Relaxed structures: Sc2CuO3S

In Sc2CuO3S, every Cu atom was replaced by Mn, Fe or Pd. Each began in the structure of Sc2CuO3S, and the atoms and the lattice relaxed within its symmetry.

Sc2PdO3S (P-6m2), held on the lattice of Sc2CuO3S, relaxed in PBEsol (Quantum ESPRESSO) (doubtful):
{"group": "P-6m2", "cell": {"a": 3.285, "c": 10.689}, "sites": [["O", "1b", 0, 0, 0.5], ["O", "2i", "2/3", "1/3", 0.2326], ["Pd", "1d", "1/3", "2/3", 0.5], ["S", "1a", 0, 0, 0], ["Sc", "2h", "1/3", "2/3", 0.1707]]}
